Relaxed structures: Pm-3m ScPt3(100) on Pnnm RuSb2(010)

6 cells of ScPt3(100) on 5 of RuSb2(010), with [01-2] along [10-2]; the film is strained by +3.5% and −2.7% in the plane and +0.1% along its normal. The learned potential PET-MAD placed the film on the substrate, for up to three pairs of terminations. DFT then relaxed up to 6 Å on each side of the interface, with the rest of the substrate held and the rest of the film rigid, and the same atoms of each slab alone.

The interface (54 Pt, 35 Ru, 70 Sb and 18 Sc atoms), relaxed in r2SCAN+rVV10:
177
Lattice="-6.4025 5.9599 0 -9.6037 -5.9599 0 0 0 48" pbc="T T F"
Sb -11.205 -1.86 7.17
Sb -8.004 -1.86 7.17
Sb -4.803 -1.86 7.17
Sb -8.004 4.1 7.17
Sb -4.803 4.1 7.17
Ru -12.804 -0.085 8.308
Ru -9.603 -0.085 8.308
Ru -6.401 -0.085 8.308
Ru -3.2 -0.085 8.308
Ru -6.401 5.875 8.308
Sb -11.202 -4.083 9.085
Sb -8 -4.083 9.085
Sb -11.202 1.877 9.085
Sb -8 1.877 9.085
Sb -4.799 1.877 9.085
Sb -12.807 -1.098 10.612
Sb -9.605 -1.098 10.612
Sb -6.404 -1.098 10.612
Sb -3.203 -1.098 10.612
Sb -6.404 4.862 10.612
Ru -11.207 -2.99 11.527
Ru -8.006 -2.99 11.527
Ru -11.207 2.97 11.527
Ru -8.006 2.97 11.527
Ru -4.805 2.97 11.527
Sb -9.604 -4.875 12.479
Sb -12.805 1.085 12.479
Sb -9.604 1.085 12.479
Sb -6.403 1.085 12.479
Sb -3.201 1.085 12.479
Sb -11.204 -1.895 13.931
Sb -8.003 -1.895 13.931
Sb -4.802 -1.895 13.931
Sb -8.003 4.065 13.931
Sb -4.802 4.065 13.931
Ru -12.805 0 14.879
Ru -9.604 0 14.879
Ru -6.403 0 14.879
Ru -3.201 0 14.879
Ru 0 0 14.879
Sb -11.204 -4.065 15.827
Sb -8.003 -4.065 15.827
Sb -11.204 1.895 15.827
Sb -8.003 1.895 15.827
Sb -4.802 1.895 15.827
Sb -12.805 -1.085 17.279
Sb -9.604 -1.085 17.279
Sb -6.403 -1.085 17.279
Sb -3.201 -1.085 17.279
Sb -6.402 4.875 17.279
Ru -11.204 -2.98 18.227
Ru -8.003 -2.98 18.227
Ru -4.802 -2.98 18.227
Ru -8.003 2.98 18.227
Ru -4.802 2.98 18.227
Sb -9.604 -4.875 19.175
Sb -12.805 1.085 19.175
Sb -9.604 1.085 19.175
Sb -6.403 1.085 19.175
Sb -3.201 1.085 19.175
Sb -11.204 -1.895 20.628
Sb -8.003 -1.895 20.628
Sb -4.802 -1.895 20.628
Sb -8.003 4.065 20.628
Sb -4.802 4.065 20.628
Ru -12.805 0 21.575
Ru -9.604 0 21.575
Ru -6.403 0 21.575
Ru -3.201 0 21.575
Ru 0 0 21.575
Sb -11.204 -4.065 22.523
Sb -8.003 -4.065 22.523
Sb -11.204 1.895 22.523
Sb -8.003 1.895 22.523
Sb -4.802 1.895 22.523
Sb -12.805 -1.085 23.976
Sb -9.604 -1.085 23.976
Sb -6.403 -1.085 23.976
Sb -3.201 -1.085 23.976
Sb -6.402 4.875 23.976
Ru -11.191 -2.976 24.935
Ru -8.016 -2.97 24.927
Ru -4.8 -2.973 24.912
Ru -7.987 2.984 24.942
Ru -4.801 3.006 24.933
Sb -6.392 1.095 25.849
Sb -3.186 1.089 25.846
Sb -9.62 -4.877 25.917
Sb -12.797 1.095 25.867
Sb -9.612 1.106 25.887
Sb -4.759 -1.762 27.192
Sb -8.031 -1.703 27.215
Sb -11.198 -1.78 27.262
Sb -4.807 4.261 27.276
Sb -7.985 4.093 27.351
Ru -6.327 0.007 28.192
Ru -3.165 0.011 28.199
Ru -9.665 0.058 28.244
Ru -12.726 0.06 28.274
Ru -0.071 0.024 28.394
Sb -7.965 -3.959 28.87
Sb -4.692 1.96 28.88
Sb -11.264 2.166 29.143
Sb -11.233 -3.919 29.183
Sb -7.906 1.853 29.194
Pt -10.676 -1.801 30.857
Pt -4.538 -1.366 30.896
Pt -14.405 -0.841 30.906
Pt -8.312 -0.451 30.907
Pt -2.168 0.063 30.916
Pt -7.16 3.712 30.919
Pt -9.34 -4.419 31.002
Pt -6.864 -2.882 30.975
Pt -12.029 0.538 31.039
Pt -5.952 1.054 30.96
Pt -3.491 2.731 31.026
Pt -9.592 2.136 31.117
Sc -11.216 -3.847 32.939
Pt -8.803 -2.388 32.887
Sc -6.398 -0.886 32.914
Sc -10.12 0.069 32.937
Pt -4.019 0.628 32.904
Sc -13.861 1.093 32.947
Sc -5.393 3.131 32.933
Sc -9.076 4.124 32.922
Pt -6.688 5.598 32.937
Pt -12.559 -1.394 32.955
Pt -7.721 1.602 32.976
Pt -11.471 2.6 32.983
Pt -9.346 -4.344 34.907
Pt -6.952 -2.86 34.919
Pt -10.674 -1.871 34.915
Pt -4.537 -1.37 34.912
Pt -14.415 -0.875 34.926
Pt -8.266 -0.387 34.907
Pt -2.143 0.126 34.911
Pt -12.004 0.616 34.919
Pt -5.861 1.109 34.916
Pt -9.603 2.097 34.926
Pt -3.481 2.597 34.906
Pt -7.218 3.599 34.926
Sc -11.21 -3.856 36.883
Pt -8.806 -2.364 36.882
Pt -12.541 -1.37 36.882
Sc -6.409 -0.876 36.883
Sc -10.143 0.117 36.883
Pt -4.004 0.616 36.882
Sc -13.878 1.111 36.883
Pt -7.739 1.61 36.882
Pt -11.474 2.603 36.882
Sc -5.342 3.097 36.883
Sc -9.076 4.091 36.883
Pt -6.672 5.583 36.882
Pt -9.341 -4.349 38.88
Pt -6.939 -2.862 38.876
Pt -10.674 -1.869 38.876
Pt -4.539 -1.369 38.88
Pt -14.409 -0.876 38.876
Pt -8.274 -0.376 38.88
Pt -2.137 0.118 38.876
Pt -12.009 0.617 38.88
Pt -5.872 1.111 38.876
Pt -9.607 2.104 38.876
Pt -3.472 2.604 38.88
Pt -7.207 3.597 38.88
Pt -8.807 -2.366 40.822
Pt -12.542 -1.373 40.822
Pt -4.005 0.614 40.822
Pt -7.74 1.607 40.822
Pt -11.475 2.6 40.822
Pt -6.673 5.58 40.822
Sc -11.21 -3.856 40.889
Sc -6.409 -0.876 40.889
Sc -10.143 0.117 40.889
Sc -13.878 1.111 40.889
Sc -5.342 3.097 40.889
Sc -9.076 4.091 40.889

The strained slab of Pm-3m ScPt3(100) alone (54 Pt and 18 Sc atoms), relaxed in r2SCAN+rVV10:
72
Lattice="-6.4025 5.9599 0 -9.6037 -5.9599 0 0 0 23.04" pbc="T T F"
Pt -9.322 -4.349 6.594
Pt -6.921 -2.858 6.595
Pt -10.656 -1.865 6.595
Pt -4.52 -1.369 6.594
Pt -14.391 -0.872 6.595
Pt -8.255 -0.375 6.594
Pt -2.119 0.122 6.595
Pt -11.99 0.618 6.594
Pt -5.854 1.115 6.595
Pt -9.589 2.108 6.595
Pt -3.453 2.605 6.594
Pt -7.188 3.598 6.594
Sc -11.189 -3.852 8.45
Sc -6.388 -0.872 8.45
Sc -10.123 0.121 8.45
Sc -9.055 4.095 8.45
Pt -8.788 -2.361 8.498
Pt -12.523 -1.368 8.498
Pt -3.986 0.619 8.498
Sc -13.857 1.115 8.45
Pt -7.721 1.612 8.498
Pt -11.456 2.605 8.498
Sc -5.321 3.101 8.45
Pt -6.654 5.585 8.498
Pt -9.322 -4.347 10.47
Pt -6.92 -2.858 10.467
Pt -10.655 -1.865 10.467
Pt -4.52 -1.367 10.47
Pt -14.39 -0.871 10.467
Pt -8.255 -0.374 10.47
Pt -2.119 0.122 10.467
Pt -11.989 0.619 10.471
Pt -5.853 1.115 10.467
Pt -9.588 2.109 10.467
Pt -3.453 2.606 10.47
Pt -7.188 3.599 10.471
Sc -11.191 -3.852 12.435
Pt -8.786 -2.36 12.434
Pt -12.521 -1.366 12.434
Sc -6.389 -0.872 12.435
Sc -10.124 0.121 12.435
Pt -3.984 0.62 12.434
Sc -13.858 1.114 12.435
Pt -7.719 1.614 12.434
Pt -11.454 2.607 12.434
Sc -5.322 3.101 12.435
Sc -9.057 4.094 12.435
Pt -6.652 5.587 12.434
Pt -9.321 -4.346 14.432
Pt -6.92 -2.858 14.428
Pt -10.654 -1.865 14.428
Pt -4.52 -1.366 14.432
Pt -14.389 -0.872 14.428
Pt -8.254 -0.372 14.432
Pt -2.118 0.121 14.428
Pt -11.989 0.621 14.432
Pt -5.853 1.115 14.428
Pt -9.587 2.108 14.428
Pt -3.453 2.608 14.432
Pt -7.187 3.601 14.432
Sc -11.191 -3.852 16.44
Pt -8.787 -2.362 16.373
Pt -12.522 -1.369 16.373
Sc -6.389 -0.872 16.44
Sc -10.124 0.121 16.44
Pt -3.985 0.618 16.373
Sc -13.858 1.115 16.44
Pt -7.72 1.611 16.373
Pt -11.455 2.604 16.373
Sc -5.322 3.101 16.44
Sc -9.056 4.095 16.44
Pt -6.653 5.584 16.373

The interface (54 Pt, 35 Ru, 70 Sb and 18 Sc atoms), relaxed in r2SCAN+rVV10:
177
Lattice="-6.4025 5.9599 0 -9.6037 -5.9599 0 0 0 48" pbc="T T F"
Sb -11.205 -1.86 7.203
Sb -8.004 -1.86 7.203
Sb -4.803 -1.86 7.203
Sb -8.004 4.1 7.203
Sb -4.803 4.1 7.203
Ru -12.804 -0.085 8.341
Ru -9.603 -0.085 8.341
Ru -6.401 -0.085 8.341
Ru -3.2 -0.085 8.341
Ru -6.401 5.875 8.341
Sb -11.202 -4.083 9.117
Sb -8 -4.083 9.117
Sb -11.202 1.877 9.117
Sb -8 1.877 9.117
Sb -4.799 1.877 9.117
Sb -12.807 -1.098 10.645
Sb -9.605 -1.098 10.645
Sb -6.404 -1.098 10.645
Sb -3.203 -1.098 10.645
Sb -6.404 4.862 10.645
Ru -11.207 -2.99 11.56
Ru -8.006 -2.99 11.56
Ru -11.207 2.97 11.56
Ru -8.006 2.97 11.56
Ru -4.805 2.97 11.56
Sb -9.604 -4.875 12.512
Sb -12.805 1.085 12.512
Sb -9.604 1.085 12.512
Sb -6.403 1.085 12.512
Sb -3.201 1.085 12.512
Sb -11.204 -1.895 13.964
Sb -8.003 -1.895 13.964
Sb -4.802 -1.895 13.964
Sb -8.003 4.065 13.964
Sb -4.802 4.065 13.964
Ru -12.805 0 14.912
Ru -9.604 0 14.912
Ru -6.403 0 14.912
Ru -3.201 0 14.912
Ru 0 0 14.912
Sb -11.204 -4.065 15.86
Sb -8.003 -4.065 15.86
Sb -11.204 1.895 15.86
Sb -8.003 1.895 15.86
Sb -4.802 1.895 15.86
Sb -12.805 -1.085 17.312
Sb -9.604 -1.085 17.312
Sb -6.403 -1.085 17.312
Sb -3.201 -1.085 17.312
Sb -6.402 4.875 17.312
Ru -11.204 -2.98 18.26
Ru -8.003 -2.98 18.26
Ru -4.802 -2.98 18.26
Ru -8.003 2.98 18.26
Ru -4.802 2.98 18.26
Sb -9.604 -4.875 19.208
Sb -12.805 1.085 19.208
Sb -9.604 1.085 19.208
Sb -6.403 1.085 19.208
Sb -3.201 1.085 19.208
Sb -11.204 -1.895 20.66
Sb -8.003 -1.895 20.66
Sb -4.802 -1.895 20.66
Sb -8.003 4.065 20.66
Sb -4.802 4.065 20.66
Ru -12.805 0 21.608
Ru -9.604 0 21.608
Ru -6.403 0 21.608
Ru -3.201 0 21.608
Ru 0 0 21.608
Sb -11.204 -4.065 22.556
Sb -8.003 -4.065 22.556
Sb -11.204 1.895 22.556
Sb -8.003 1.895 22.556
Sb -4.802 1.895 22.556
Sb -12.805 -1.085 24.009
Sb -9.604 -1.085 24.009
Sb -6.403 -1.085 24.009
Sb -3.201 -1.085 24.009
Sb -6.402 4.875 24.009
Ru -8.001 2.996 24.926
Ru -4.799 2.994 24.934
Ru -7.975 -2.978 24.961
Ru -11.224 -2.939 24.967
Ru -11.195 2.965 25.004
Sb -9.624 -4.846 25.876
Sb -9.555 1.07 25.888
Sb -6.371 1.094 25.888
Sb -3.208 1.106 25.926
Sb -12.844 1.077 25.971
Sb -7.888 -1.775 27.248
Sb -8.064 4.205 27.226
Sb -4.904 4.169 27.247
Sb -4.763 -1.855 27.423
Sb -11.229 -1.584 27.365
Ru -9.28 0.019 28.265
Ru -0.145 0.024 28.257
Ru -6.262 0.068 28.318
Ru -3.18 0.044 28.449
Ru -13.167 -0.034 28.519
Sb -11.138 -3.867 28.893
Sb -7.941 2.043 28.935
Sb -11.178 1.6 28.993
Sb -8.135 -3.873 29.109
Sb -4.705 2.065 29.071
Pt -7.877 4.841 30.818
Sc -7.634 -1.419 30.855
Sc -11.353 -0.806 30.899
Pt -5.215 -0.112 30.938
Pt -9.094 0.922 31.021
Sc -10.296 3.537 31.045
Pt -4.145 3.777 31.029
Pt -9.966 -3.203 31.108
Sc -15.128 0.117 31.087
Pt -12.733 1.8 31.064
Sc -2.817 1.235 31.274
Sc -6.556 2.369 31.357
Pt -5.806 -2.126 32.911
Pt -9.496 -1.129 32.933
Pt -8.145 -3.644 33.011
Pt -11.863 -2.646 33.02
Pt -3.38 -0.672 33.044
Pt -13.207 -0.208 32.971
Pt -7.125 0.322 32.972
Pt -10.874 1.341 33.006
Pt -8.512 2.851 33.018
Pt -0.932 0.793 33.068
Pt -4.675 1.821 33.1
Pt -6.052 4.316 33.055
Pt -10.018 -3.129 34.99
Sc -7.641 -1.662 34.986
Sc -11.361 -0.654 34.989
Pt -5.26 -0.175 34.993
Sc -15.077 0.342 35.013
Pt -8.973 0.821 34.978
Sc -2.816 1.329 35.033
Pt -12.71 1.816 34.989
Sc -6.592 2.313 35.017
Sc -10.345 3.301 35.005
Pt -4.16 3.817 35.008
Pt -7.919 4.788 35.022
Pt -8.173 -3.644 36.964
Pt -11.907 -2.65 36.964
Pt -5.771 -2.153 36.965
Pt -9.506 -1.16 36.965
Pt -3.371 -0.664 36.964
Pt -13.241 -0.166 36.965
Pt -7.106 0.33 36.964
Pt -0.97 0.827 36.965
Pt -10.84 1.323 36.964
Pt -4.704 1.82 36.965
Pt -8.439 2.814 36.965
Pt -6.038 4.303 36.964
Pt -10.04 -3.145 38.925
Pt -5.238 -0.166 38.925
Pt -8.973 0.828 38.925
Pt -12.708 1.821 38.925
Pt -4.171 3.808 38.925
Pt -7.906 4.801 38.925
Sc -7.636 -1.654 38.988
Sc -11.371 -0.661 38.988
Sc -15.106 0.332 38.988
Sc -2.834 1.326 38.988
Sc -6.569 2.319 38.988
Sc -10.304 3.312 38.988
Pt -8.173 -3.643 40.842
Pt -11.908 -2.649 40.842
Pt -5.771 -2.153 40.834
Pt -9.506 -1.16 40.834
Pt -3.371 -0.663 40.842
Pt -13.241 -0.167 40.834
Pt -7.106 0.331 40.842
Pt -0.97 0.827 40.834
Pt -10.841 1.324 40.842
Pt -4.704 1.82 40.834
Pt -8.439 2.813 40.834
Pt -6.039 4.304 40.842

The strained slab of Pm-3m ScPt3(100) alone (54 Pt and 18 Sc atoms), relaxed in r2SCAN+rVV10:
72
Lattice="-6.4025 5.9599 0 -9.6037 -5.9599 0 0 0 23.04" pbc="T T F"
Pt -10.025 -3.13 6.692
Sc -7.624 -1.64 6.654
Sc -11.359 -0.647 6.654
Pt -5.223 -0.15 6.692
Sc -15.094 0.346 6.654
Pt -8.958 0.843 6.692
Sc -2.822 1.339 6.654
Pt -12.693 1.837 6.692
Sc -6.557 2.333 6.654
Sc -10.292 3.326 6.654
Pt -4.156 3.823 6.692
Pt -7.891 4.816 6.692
Pt -8.158 -3.627 8.619
Pt -11.892 -2.634 8.619
Pt -5.757 -2.137 8.609
Pt -9.492 -1.144 8.609
Pt -3.356 -0.647 8.619
Pt -13.226 -0.15 8.609
Pt -7.091 0.346 8.619
Pt -0.955 0.843 8.609
Pt -10.825 1.339 8.619
Pt -4.69 1.836 8.609
Pt -8.425 2.83 8.609
Pt -6.024 4.319 8.619
Pt -10.025 -3.131 10.596
Sc -7.624 -1.641 10.589
Sc -11.359 -0.647 10.589
Pt -5.223 -0.15 10.596
Sc -15.094 0.346 10.589
Pt -8.958 0.843 10.596
Sc -2.822 1.339 10.589
Pt -12.693 1.836 10.596
Sc -6.557 2.333 10.589
Sc -10.292 3.326 10.589
Pt -4.156 3.823 10.596
Pt -7.891 4.816 10.596
Pt -8.158 -3.628 12.561
Pt -11.893 -2.634 12.561
Pt -5.757 -2.137 12.561
Pt -9.492 -1.144 12.561
Pt -3.356 -0.648 12.561
Pt -13.226 -0.15 12.561
Pt -7.091 0.346 12.561
Pt -0.955 0.843 12.561
Pt -10.826 1.339 12.561
Pt -4.69 1.836 12.561
Pt -8.424 2.83 12.561
Pt -6.024 4.319 12.561
Pt -10.026 -3.13 14.521
Pt -5.224 -0.15 14.521
Pt -8.959 0.844 14.521
Pt -12.693 1.837 14.521
Pt -4.157 3.824 14.521
Pt -7.891 4.817 14.521
Sc -7.622 -1.638 14.584
Sc -11.357 -0.645 14.584
Sc -15.091 0.348 14.584
Sc -2.82 1.342 14.584
Sc -6.555 2.335 14.584
Sc -10.289 3.328 14.584
Pt -8.159 -3.627 16.438
Pt -11.893 -2.634 16.438
Pt -5.757 -2.138 16.43
Pt -9.492 -1.144 16.43
Pt -3.357 -0.647 16.438
Pt -13.226 -0.151 16.43
Pt -7.091 0.346 16.438
Pt -0.955 0.843 16.43
Pt -10.826 1.34 16.438
Pt -4.69 1.836 16.43
Pt -8.424 2.829 16.43
Pt -6.024 4.32 16.438
